Relaxed crystal structures

CuAlGeTe4 (I-4), relaxed in HSE06:
{"group": "I-4", "cell": {"a": 5.973, "c": 11.668}, "sites": [["Cu", "2a", 0, 0, 0], ["Al", "2c", 0, 0.5, 0.25], ["Ge", "2b", 0, 0, 0.5], ["Te", "8g", 0.2354, 0.2667, 0.868]]}

Ga2GeSe (I-42d), relaxed in HSEsol:
{"group": "I-42d", "cell": {"a": 5.687, "c": 11.496}, "sites": [["Ga", "8d", 0.2301, 0.25, 0.125], ["Ge", "4a", 0, 0, 0], ["Se", "4b", 0, 0, 0.5]]}

InGeSe3 (P-31m), relaxed in HSE06:
{"group": "P-31m", "cell": {"a": 6.617, "c": 7.542}, "sites": [["In", "2c", "1/3", "2/3", 0], ["Ge", "2e", 0, 0, 0.1567], ["Se", "6k", 0.3456, 0, 0.2349]]}

InGeSe3 (R-3), relaxed in HSE06:
{"group": "R-3", "cell": {"a": 6.617, "c": 22.426}, "sites": [["In", "6c", 0, 0, 0.3334], ["Ge", "6c", 0, 0, 0.0528], ["Se", "18f", 0.3459, 0.0002, 0.0789]]}
